Relaxed point defects in ScVO4 (I41/a)

Each is one defect in a periodic cell, named by the atoms that it adds and removes. Nearby atoms may have rearranged, and its site needn't be the most stable one. Unless it was free, the lattice is the bulk crystal's, which may come from another functional.

One interstitial Cu atom (CuO64Sc16V16, charge +2, atomic moments summing to 0.9 μB), loosely relaxed in r2SCAN:
97
Lattice="-9.7023 0 0 0 -9.7023 0 -4.8512 -4.8512 10.6206" pbc="T T T"
O -6.042 -6.939 0.414
O -8.631 -5.228 0.441
O -5.931 -2.047 0.44
O -8.518 -0.337 0.413
O -1.239 -6.797 0.453
O -3.725 -5.396 0.511
O -1.132 -1.881 0.51
O -3.619 -0.479 0.452
Cu -2.431 -3.64 0.775
V -7.335 -6.102 1.233
V -7.228 -1.177 1.233
Sc -4.861 -8.54 1.31
Sc -9.698 -8.438 1.31
V -2.463 -6.161 1.446
Sc -5.06 -3.732 1.399
Sc -9.502 -3.544 1.398
V -2.394 -1.115 1.443
O -1.594 -4.686 2.13
O -3.264 -2.587 2.13
O -6.475 -9.678 2.2
O -1.615 -9.507 2.229
O -3.244 -7.471 2.23
O -8.085 -7.303 2.201
O -6.566 -4.885 2.205
O -7.995 -2.395 2.206
O -3.998 -9.803 3.043
O -10.565 -7.172 3.046
O -8.94 -9.593 3.103
O -5.621 -7.387 3.104
O -4.023 -4.91 3.074
O -8.934 -4.71 3.133
O -5.629 -2.569 3.131
O -10.538 -2.363 3.075
V -4.881 -10.96 3.989
V -9.708 -10.854 4.005
Sc -7.282 -8.488 3.974
Sc -2.431 -8.489 4.024
V -4.851 -6.125 4.003
V -9.682 -6.018 3.995
Sc -7.28 -3.639 4.03
Sc -2.43 -3.636 4.029
O -6.142 -10.128 4.825
O -8.42 -6.852 4.828
O -8.47 -11.726 4.855
O -3.604 -11.737 4.872
O -11.01 -10.109 4.878
O -3.549 -6.868 4.878
O -6.09 -5.256 4.853
O -10.959 -5.237 4.876
O -8.485 -9.314 5.7
O -6.075 -7.667 5.701
O -8.423 -4.446 5.736
O -6.137 -2.833 5.736
O -3.635 -9.29 5.755
O -10.925 -7.686 5.752
O -3.562 -4.431 5.762
O -11 -2.842 5.76
Sc -7.315 -10.953 6.596
Sc -12.156 -10.925 6.634
V -9.718 -8.547 6.639
V -4.843 -8.432 6.642
Sc -12.106 -6.055 6.635
Sc -7.244 -6.026 6.597
V -9.726 -3.679 6.6
V -4.834 -3.596 6.602
O -8.942 -12.156 7.516
O -4.105 -12.014 7.504
O -10.548 -9.799 7.514
O -5.767 -9.64 7.52
O -8.793 -7.343 7.519
O -4.012 -7.178 7.515
O -10.456 -4.962 7.504
O -5.619 -4.824 7.516
O -8.156 -9.868 8.293
O -6.402 -7.114 8.291
O -11.371 -12.126 8.431
O -6.523 -12.021 8.404
O -12.984 -9.711 8.401
O -11.278 -7.266 8.401
O -8.035 -4.961 8.404
O -12.892 -4.849 8.431
V -7.279 -8.491 8.892
V -7.28 -13.342 9.248
Sc -9.731 -10.991 9.273
Sc -4.891 -10.893 9.259
V -12.131 -8.489 9.283
Sc -9.668 -6.084 9.256
Sc -4.83 -5.988 9.271
V -12.131 -13.34 9.382
O -6.1 -9.181 10.006
O -8.458 -7.797 10.006
O -10.844 -14.219 10.199
O -5.988 -14.057 10.152
O -8.57 -12.624 10.151
O -13.416 -12.46 10.201
O -10.916 -9.349 10.193
O -13.344 -7.629 10.194

One interstitial Cu atom (CuO128Sc32V32, charge +1), relaxed in r2SCAN:
193
Lattice="9.7023 9.7023 0 -9.7023 9.7023 0 0 9.7023 10.6206" pbc="T T T"
O -1.164 2.85 0.447
O -3.7 4.422 0.443
O -1.153 7.704 0.442
O -3.688 9.276 0.448
O 1.158 9.286 0.446
O 6.032 9.269 0.447
O 3.691 12.542 0.444
O -1.18 12.56 0.445
O 1.14 4.422 0.456
O -5.992 7.705 0.454
O 3.709 7.7 0.452
O -8.53 9.296 0.456
O -6.022 12.535 0.456
O -3.733 14.074 0.501
O 1.142 14.129 0.453
O -1.118 17.463 0.498
Cu -2.429 15.772 0.789
Sc 0.009 1.235 1.33
V 2.402 3.617 1.322
Sc -4.842 6.06 1.327
Sc -0.011 6.066 1.328
V -7.252 8.512 1.321
V -2.421 8.487 1.33
V 2.425 8.494 1.323
Sc -4.858 10.893 1.331
Sc 0.004 10.906 1.33
Sc 4.845 10.922 1.331
V 2.424 13.332 1.324
V 7.27 13.34 1.33
Sc 4.67 6.035 1.387
V 7.294 8.576 1.377
V -2.441 13.256 1.375
Sc 0.178 15.795 1.384
O -1.646 4.913 2.202
O -3.207 7.212 2.203
O 1.642 7.223 2.199
O -6.481 9.769 2.216
O -1.628 9.754 2.211
O 3.217 9.752 2.214
O -3.226 11.992 2.236
O -8.072 12.063 2.216
O 1.632 12.075 2.215
O 6.477 12.075 2.213
O -6.527 14.581 2.246
O -1.605 14.589 2.208
O 3.208 14.604 2.198
O -3.248 16.946 2.21
O 1.675 16.952 2.243
O -1.624 19.543 2.237
O 0.772 4.918 3.111
O -0.784 7.23 3.094
O 4.04 7.205 3.127
O -4.061 9.738 3.104
O 5.656 9.736 3.084
O 0.793 9.761 3.098
O -5.641 12.074 3.119
O -0.805 12.096 3.085
O 4.057 12.07 3.099
O 8.913 12.094 3.105
O -4.057 14.594 3.111
O 0.81 14.626 3.125
O 5.634 14.601 3.094
O -0.795 16.941 3.11
O 4.079 16.914 3.111
O 0.791 19.46 3.116
Sc -2.425 6.064 3.974
V 0.003 8.494 3.979
Sc -2.427 10.903 3.998
Sc 2.425 10.915 3.987
Sc 7.277 10.929 3.998
V -4.859 13.338 4.007
V -0.002 13.347 3.982
V 4.848 13.339 3.98
V 9.7 13.349 3.997
Sc -7.3 15.76 4.012
Sc -2.427 15.766 4.032
Sc 2.447 15.772 4.01
V -4.85 18.189 3.981
V 0.008 18.197 4.005
V 4.854 18.185 3.996
Sc 2.425 20.618 4.003
O 1.268 7.702 4.862
O -1.261 9.29 4.863
O 3.596 9.283 4.865
O -3.583 12.548 4.874
O 1.255 12.548 4.863
O 6.111 12.541 4.864
O -6.124 14.137 4.886
O -1.268 14.137 4.863
O 3.582 14.13 4.864
O 8.421 14.132 4.866
O -3.586 17.395 4.862
O 1.27 17.395 4.883
O 6.132 17.4 4.863
O -1.269 18.983 4.873
O 3.58 18.981 4.87
O 1.271 22.253 4.869
O -1.255 6.868 5.727
O -1.268 11.717 5.747
O 6.106 14.962 5.728
O -3.585 19.814 5.747
O -3.585 10.127 5.753
O 1.279 10.126 5.754
O -6.12 11.705 5.767
O 3.572 11.704 5.756
O -8.446 14.97 5.76
O -3.586 14.973 5.765
O 1.27 14.972 5.769
O -6.125 16.558 5.772
O -1.268 16.557 5.766
O 3.591 16.561 5.761
O 1.267 19.825 5.766
O -1.269 21.402 5.755
V 0 6.087 6.626
Sc -2.411 8.513 6.612
V 0.008 10.93 6.622
V 4.843 10.899 6.623
Sc -2.43 13.337 6.644
Sc 2.421 13.337 6.641
Sc 7.263 13.316 6.614
V 4.849 15.743 6.626
V -4.859 15.762 6.647
V 0.004 15.767 6.647
Sc -7.273 18.195 6.641
Sc -2.424 18.192 6.643
Sc 2.425 18.192 6.645
V -0.002 20.617 6.642
V 4.85 20.613 6.641
Sc 2.423 23.04 6.645
O -0.778 9.681 7.517
O -4.066 12.178 7.523
O 0.79 12.191 7.519
O -5.65 14.497 7.533
O -0.793 14.5 7.52
O 4.043 14.493 7.52
O -8.892 17.039 7.518
O -4.06 17.03 7.518
O 0.797 17.031 7.531
O 5.69 16.986 7.504
O -5.641 19.342 7.52
O 4.068 19.336 7.518
O -0.787 19.35 7.524
O -4.072 21.851 7.519
O 0.781 21.896 7.517
O -0.84 24.249 7.508
O 6.447 14.416 8.338
O 8.11 17.115 8.334
O 1.642 9.651 8.42
O -1.642 12.192 8.413
O 3.21 12.181 8.419
O -3.218 14.496 8.413
O 1.628 14.498 8.42
O -6.478 17.035 8.419
O -1.634 17.037 8.412
O 3.233 17.029 8.41
O -3.209 19.342 8.415
O 6.49 19.348 8.41
O 1.64 19.356 8.42
O -1.637 21.886 8.41
O 3.211 21.879 8.419
O 1.619 24.206 8.411
V 7.28 15.766 9.042
Sc 0.019 8.515 9.29
V -2.423 10.917 9.29
Sc -4.847 13.337 9.293
Sc -0.01 13.344 9.292
V -7.272 15.766 9.288
V -2.425 15.767 9.289
V 2.422 15.768 9.288
Sc -4.84 18.189 9.291
Sc -0.004 18.195 9.293
Sc 4.851 18.193 9.269
V -7.275 20.619 9.305
V -2.427 20.617 9.29
V 2.426 20.617 9.31
Sc -4.869 23.02 9.293
Sc 0.003 23.042 9.271
O 6.008 16.514 10.017
O -1.153 24.723 10.023
O 1.159 11.714 10.181
O -1.158 14.98 10.172
O 3.667 14.962 10.198
O -3.693 16.552 10.173
O 1.167 16.559 10.175
O -6.008 19.82 10.181
O -1.156 19.838 10.175
O 3.7 19.818 10.18
O 8.546 19.832 10.179
O -3.693 21.405 10.181
O 1.152 21.415 10.181
O 6.008 21.396 10.177
O 3.685 24.675 10.175
O 1.184 26.273 10.196

One interstitial Cu atom (CuO64Sc16V16, charge +3, atomic moments summing to 1.9 μB), loosely relaxed in HSE06:
97
Lattice="-9.7023 0 0 0 -9.7023 0 -4.8512 -4.8512 10.6206" pbc="T T T"
O -6.086 -6.756 0.415
O -3.613 -5.393 0.416
O -1.028 -2.024 0.423
O -8.667 -0.425 0.422
O -1.174 -6.875 0.453
O -8.527 -5.278 0.455
O -5.858 -2.087 0.53
O -3.836 -0.358 0.529
V -7.415 -1.303 1.143
V -2.278 -1.141 1.142
Sc -4.941 -8.251 1.204
Sc -4.754 -3.896 1.205
Sc -9.691 -8.458 1.34
Sc -9.707 -3.692 1.341
V -2.389 -6.126 1.382
V -7.309 -6.023 1.383
Cu -4.847 -1.222 1.901
O -6.449 -9.775 2.016
O -3.246 -2.372 2.013
O -1.661 -9.7 2.186
O -3.229 -7.415 2.182
O -8.073 -7.346 2.203
O -1.623 -4.805 2.204
O -6.466 -4.734 2.181
O -8.034 -2.448 2.184
O -8.913 -9.665 3.082
O -10.529 -7.339 3.069
O -5.671 -7.309 3.07
O -8.867 -4.811 3.069
O -4.023 -4.837 3.069
O -10.485 -2.486 3.083
O -4.153 -9.766 3.291
O -5.542 -2.382 3.289
V -9.697 -6.075 3.924
V -9.7 -10.926 3.976
Sc -7.333 -8.466 4.016
Sc -2.433 -8.503 4.018
V -4.846 -6.073 3.966
Sc -2.361 -3.682 4.019
Sc -7.262 -3.643 4.018
V -4.849 -10.925 4.404
O -8.413 -11.693 4.822
O -10.986 -10.157 4.821
O -3.617 -6.895 4.841
O -8.461 -6.836 4.826
O -10.929 -5.31 4.827
O -6.073 -5.249 4.843
O -3.468 -11.784 4.978
O -6.23 -10.065 4.976
O -3.707 -9.4 5.75
O -8.509 -9.26 5.739
O -11.015 -7.743 5.749
O -8.381 -4.404 5.749
O -10.893 -2.888 5.74
O -5.99 -2.748 5.747
O -6.135 -7.675 5.763
O -3.557 -4.473 5.764
V -9.733 -8.479 6.634
V -4.902 -8.492 6.643
Sc -12.117 -6.091 6.625
Sc -7.278 -6.056 6.624
V -9.665 -3.666 6.632
V -4.794 -3.656 6.64
Sc -12.077 -10.955 6.663
Sc -7.321 -10.896 6.661
O -8.9 -12.082 7.496
O -10.5 -9.765 7.498
O -4.046 -7.285 7.518
O -8.914 -7.215 7.471
O -10.481 -4.93 7.471
O -5.646 -4.864 7.516
O -4.035 -12.121 7.554
O -5.662 -9.73 7.555
O -11.334 -12.097 8.394
O -8.067 -9.755 8.392
O -11.304 -7.238 8.389
O -6.468 -7.203 8.378
O -12.928 -4.947 8.38
O -8.092 -4.91 8.39
O -6.491 -12.097 8.451
O -12.909 -9.756 8.452
V -12.182 -13.346 9.232
Sc -9.701 -10.925 9.188
V -7.218 -8.505 9.229
Sc -9.699 -6.072 9.193
Sc -4.848 -6.074 9.21
V -7.333 -13.34 9.264
Sc -4.849 -10.926 9.29
V -12.067 -8.511 9.262
O -10.961 -14.152 10.124
O -13.441 -12.602 10.147
O -8.627 -12.586 10.095
O -10.774 -9.262 10.096
O -5.961 -9.249 10.148
O -8.437 -7.696 10.121
O -6.237 -14.259 10.265
O -13.163 -7.593 10.264

One interstitial Cu atom (CuO64Sc16V16, charge +2, atomic moments summing to 1 μB), relaxed in HSE06:
97
Lattice="-9.7023 0 0 0 -9.7023 0 -4.8512 -4.8512 10.6206" pbc="T T T"
O -6.039 -6.903 0.424
O -8.52 -0.376 0.426
O -1.238 -6.805 0.46
O -3.707 -5.401 0.522
O -8.623 -5.257 0.452
O -5.937 -2.021 0.454
O -1.149 -1.878 0.524
O -3.62 -0.474 0.461
Cu -2.431 -3.639 0.784
V -7.33 -6.103 1.248
Sc -9.692 -8.462 1.306
Sc -4.867 -8.519 1.306
V -7.23 -1.176 1.251
V -2.452 -6.164 1.432
Sc -5.078 -3.712 1.412
Sc -9.483 -3.566 1.412
V -2.404 -1.112 1.432
O -1.6 -4.702 2.131
O -3.258 -2.572 2.131
O -6.488 -9.666 2.186
O -1.629 -9.522 2.221
O -3.228 -7.457 2.22
O -8.071 -7.314 2.185
O -6.579 -4.871 2.194
O -7.984 -2.405 2.197
O -4.022 -9.788 3.054
O -8.946 -9.605 3.113
O -5.616 -7.374 3.111
O -10.54 -7.187 3.054
O -4.05 -4.895 3.089
O -8.93 -4.718 3.145
O -5.63 -2.56 3.145
O -10.512 -2.381 3.092
V -4.871 -10.959 3.986
V -9.706 -10.863 4.002
Sc -7.28 -8.49 3.981
Sc -2.43 -8.488 4.022
V -4.856 -6.114 3.999
V -9.688 -6.019 3.987
Sc -7.281 -3.637 4.048
Sc -2.43 -3.637 4.033
O -6.128 -10.143 4.816
O -8.432 -6.838 4.818
O -6.099 -5.273 4.848
O -8.462 -11.705 4.85
O -3.597 -11.72 4.861
O -11.004 -10.119 4.861
O -3.558 -6.855 4.86
O -10.961 -5.253 4.863
O -8.479 -9.296 5.712
O -6.083 -7.685 5.711
O -3.631 -9.275 5.761
O -10.932 -7.701 5.761
O -8.428 -4.433 5.753
O -3.568 -4.415 5.77
O -10.993 -2.859 5.77
O -6.133 -2.847 5.754
Sc -7.309 -10.95 6.598
Sc -12.15 -10.92 6.627
V -9.716 -8.542 6.631
V -4.845 -8.434 6.633
Sc -12.112 -6.056 6.627
Sc -7.25 -6.03 6.599
V -9.724 -3.675 6.609
V -4.836 -3.602 6.612
O -8.955 -12.149 7.506
O -4.107 -12.019 7.494
O -10.531 -9.792 7.494
O -5.744 -9.64 7.517
O -8.819 -7.339 7.518
O -4.028 -7.183 7.495
O -10.453 -4.959 7.494
O -5.606 -4.831 7.509
O -8.137 -9.862 8.29
O -6.422 -7.119 8.289
O -11.376 -12.122 8.435
O -6.528 -12.034 8.411
O -12.958 -9.72 8.416
O -11.305 -7.257 8.416
O -12.887 -4.857 8.437
O -8.032 -4.947 8.411
V -7.28 -8.49 8.896
V -7.28 -13.341 9.252
Sc -9.727 -10.977 9.267
Sc -4.881 -10.902 9.251
V -12.131 -8.488 9.285
Sc -9.679 -6.076 9.252
Sc -4.834 -6.002 9.269
V -12.13 -13.34 9.36
O -6.123 -9.185 9.997
O -8.437 -7.793 9.997
O -5.996 -14.061 10.141
O -8.564 -12.621 10.138
O -10.847 -14.185 10.185
O -13.414 -12.494 10.185
O -10.903 -9.313 10.185
O -13.357 -7.664 10.187

One interstitial Cu atom (CuO64Sc16V16, charge +1), relaxed in HSE06:
97
Lattice="-9.7023 0 0 0 -9.7023 0 -4.8512 -4.8512 10.6206" pbc="T T T"
O -6.032 -6.869 0.448
O -8.524 -0.41 0.449
O -1.201 -6.819 0.462
O -3.736 -5.359 0.509
O -8.584 -5.288 0.467
O -5.97 -1.989 0.468
O -1.118 -1.916 0.509
O -3.653 -0.459 0.463
Cu -2.432 -3.637 0.765
Sc -9.694 -8.477 1.326
Sc -4.862 -8.504 1.326
V -7.305 -6.093 1.303
V -7.252 -1.186 1.303
V -2.448 -6.139 1.39
Sc -5.03 -3.674 1.395
Sc -9.53 -3.606 1.391
V -2.405 -1.138 1.39
O -6.494 -9.644 2.198
O -1.637 -9.571 2.23
O -3.217 -7.41 2.229
O -8.063 -7.337 2.198
O -6.547 -4.831 2.208
O -1.622 -4.822 2.22
O -3.232 -2.455 2.222
O -8.011 -2.447 2.207
O -4.064 -9.695 3.102
O -8.931 -9.648 3.108
O -10.494 -7.284 3.102
O -5.627 -7.332 3.107
O -8.921 -4.763 3.134
O -4.076 -4.828 3.118
O -5.638 -2.513 3.135
O -10.482 -2.448 3.119
V -9.702 -10.897 4.003
V -4.859 -10.932 3.991
Sc -7.279 -8.49 3.985
Sc -2.427 -8.489 4.017
V -4.855 -6.082 4.002
V -9.699 -6.047 3.991
Sc -7.279 -3.638 4.033
Sc -2.428 -3.638 4.042
O -6.126 -10.141 4.835
O -8.43 -6.837 4.834
O -8.447 -11.707 4.865
O -3.596 -11.705 4.874
O -10.981 -10.131 4.866
O -3.575 -6.846 4.864
O -10.959 -5.272 4.874
O -6.109 -5.271 4.865
O -8.463 -9.29 5.725
O -6.094 -7.69 5.724
O -3.605 -9.274 5.767
O -10.957 -7.705 5.766
O -8.431 -4.425 5.764
O -3.572 -4.417 5.779
O -10.986 -2.859 5.778
O -6.126 -2.852 5.765
Sc -12.139 -10.916 6.645
Sc -7.299 -10.939 6.615
V -9.71 -8.519 6.623
V -4.847 -8.457 6.625
Sc -12.119 -6.062 6.644
Sc -7.257 -6.041 6.614
V -9.714 -3.659 6.626
V -4.843 -3.616 6.627
O -8.946 -12.12 7.515
O -4.09 -12.045 7.507
O -10.511 -9.763 7.513
O -5.698 -9.687 7.486
O -8.863 -7.287 7.481
O -4.043 -7.213 7.511
O -10.466 -4.931 7.507
O -5.61 -4.857 7.517
O -8.101 -9.845 8.339
O -6.452 -7.135 8.335
O -11.367 -12.091 8.437
O -6.511 -12.06 8.42
O -12.937 -9.745 8.42
O -11.321 -7.232 8.42
O -12.891 -4.887 8.437
O -8.044 -4.919 8.422
V -7.273 -8.491 9.02
V -12.128 -13.34 9.331
V -7.277 -13.34 9.28
Sc -9.716 -10.944 9.283
Sc -4.862 -10.912 9.264
V -12.128 -8.489 9.278
Sc -9.693 -6.067 9.263
Sc -4.839 -6.032 9.283
O -6.008 -9.219 9.985
O -8.54 -7.759 9.977
O -10.85 -14.14 10.179
O -6.007 -14.093 10.166
O -8.547 -12.587 10.166
O -13.406 -12.54 10.18
O -10.898 -9.283 10.184
O -13.357 -7.694 10.184

One interstitial Cu atom (CuO64Sc16V16, atomic moments summing to 0.9 μB), loosely relaxed in HSE06:
97
Lattice="-9.7023 0 0 0 -9.7023 0 -4.8512 -4.8512 10.6206" pbc="T T T"
O -8.525 -0.414 0.446
O -6.038 -6.877 0.457
O -1.112 -6.844 0.454
O -8.568 -5.278 0.472
O -3.814 -5.313 0.527
O -5.974 -1.992 0.463
O -1.125 -1.936 0.505
O -3.653 -0.451 0.455
Cu -2.449 -3.682 0.731
Sc -4.847 -8.5 1.344
Sc -9.718 -8.445 1.299
V -7.305 -6.095 1.311
V -7.254 -1.191 1.299
V -2.439 -6.153 1.422
Sc -5.012 -3.709 1.373
Sc -9.559 -3.617 1.412
V -2.407 -1.145 1.385
O -6.501 -9.651 2.2
O -1.633 -9.577 2.227
O -3.279 -7.469 2.247
O -8.082 -7.331 2.202
O -6.534 -4.842 2.219
O -1.566 -4.735 2.212
O -3.23 -2.463 2.212
O -8.01 -2.448 2.211
O -4.071 -9.731 3.105
O -8.934 -9.634 3.118
O -10.53 -7.262 3.092
O -5.661 -7.342 3.126
O -4.049 -4.844 3.123
O -5.633 -2.53 3.139
O -10.475 -2.418 3.128
O -8.895 -4.755 3.15
V -4.861 -10.955 4.003
V -9.7 -10.876 4.018
Sc -7.289 -8.493 3.982
Sc -2.46 -8.479 3.981
V -4.852 -6.094 3.991
V -9.705 -6.04 3.977
Sc -7.27 -3.636 4.03
Sc -2.398 -3.648 4.003
O -6.131 -10.143 4.837
O -8.443 -6.837 4.827
O -8.441 -11.705 4.869
O -3.589 -11.717 4.88
O -10.988 -10.119 4.874
O -3.586 -6.847 4.879
O -10.953 -5.27 4.878
O -6.096 -5.274 4.86
O -8.469 -9.288 5.725
O -6.107 -7.695 5.735
O -3.613 -9.279 5.762
O -10.966 -7.7 5.761
O -8.422 -4.42 5.773
O -3.559 -4.418 5.778
O -10.974 -2.854 5.777
O -6.115 -2.85 5.761
Sc -12.138 -10.916 6.649
Sc -7.3 -10.939 6.612
V -9.721 -8.512 6.618
V -4.852 -8.464 6.626
Sc -12.12 -6.06 6.648
Sc -7.255 -6.035 6.613
V -9.706 -3.648 6.632
V -4.831 -3.619 6.623
O -8.941 -12.109 7.517
O -4.083 -12.055 7.513
O -10.515 -9.749 7.515
O -5.701 -9.695 7.482
O -8.865 -7.275 7.469
O -4.043 -7.222 7.513
O -10.465 -4.922 7.509
O -5.603 -4.862 7.504
O -8.101 -9.837 8.33
O -6.452 -7.127 8.332
O -11.349 -12.081 8.434
O -6.513 -12.07 8.407
O -12.951 -9.748 8.416
O -11.325 -7.229 8.415
O -12.887 -4.893 8.43
O -8.044 -4.905 8.424
V -7.274 -8.485 9.017
V -12.107 -13.34 9.312
V -7.272 -13.334 9.291
Sc -9.69 -10.908 9.34
Sc -4.886 -10.943 9.312
V -12.149 -8.487 9.266
Sc -9.692 -6.063 9.267
Sc -4.836 -6.037 9.29
O -6.009 -9.225 9.972
O -8.545 -7.738 9.963
O -5.997 -14.114 10.149
O -10.84 -14.141 10.169
O -8.53 -12.563 10.178
O -13.371 -12.548 10.173
O -10.928 -9.281 10.177
O -13.37 -7.692 10.178
